Relaxed crystal structures

MgCd4S5 (I-4), relaxed in r2SCAN+U:
{"group": "I-4", "cell": {"a": 9.22, "c": 5.833}, "sites": [["Mg", "2a", 0, 0, 0], ["Cd", "8g", 0.1007, 0.2981, 0.5008], ["S", "2c", 0, 0.5, 0.25], ["S", "8g", 0.0965, 0.8053, 0.7585]]}

MgHgO2 (R-3m), relaxed in r2SCAN+U:
{"group": "R-3m", "cell": {"a": 3.199, "c": 18.042}, "sites": [["Mg", "3a", 0, 0, 0], ["Hg", "3b", 0, 0, 0.5], ["O", "6c", 0, 0, 0.3905]]}

MgHg2Se3 (Imm2), relaxed in r2SCAN+U:
{"group": "Imm2", "cell": {"a": 4.335, "b": 12.927, "c": 6.077}, "sites": [["Mg", "2a", 0, 0, 0], ["Hg", "4d", 0, 0.3346, 0.0048], ["Se", "2b", 0, 0.5, 0.2709], ["Se", "4d", 0, 0.1621, 0.2471]]}

MgHg2Se3 (Cmc21), relaxed in r2SCAN+U:
{"group": "Cmc2_1", "cell": {"a": 12.917, "b": 7.467, "c": 7.068}, "sites": [["Mg", "4a", 0, 0.3344, 0], ["Hg", "8b", 0.3343, 0.3291, -0.0019], ["Se", "4a", 0, 0.346, 0.3639], ["Se", "8b", 0.3383, 0.331, 0.3776]]}

Cd2OS (I-42d), relaxed in r2SCAN+U:
{"group": "I-42d", "cell": {"a": 5.477, "c": 10.806}, "sites": [["Cd", "8d", 0.1973, 0.25, 0.125], ["O", "4a", 0, 0, 0], ["S", "4b", 0, 0, 0.5]]}

Cd2OS (Pna21), relaxed in r2SCAN+U:
{"group": "Pna2_1", "cell": {"a": 6.749, "b": 7.691, "c": 6.244}, "sites": [["O", "4a", 0.0753, 0.1287, 0], ["S", "4a", 0.3995, 0.119, 0.4999], ["Cd", "4a", 0.3896, 0.1471, 0.9086], ["Cd", "4a", 0.0506, 0.1045, 0.35]]}

CdGa2S4 (I-4), relaxed in r2SCAN+U:
{"group": "I-4", "cell": {"a": 5.6, "c": 10.198}, "sites": [["Cd", "2a", 0, 0, 0], ["Ga", "2b", 0, 0, 0.5], ["Ga", "2c", 0, 0.5, 0.25], ["S", "8g", 0.2332, 0.2271, 0.6354]]}
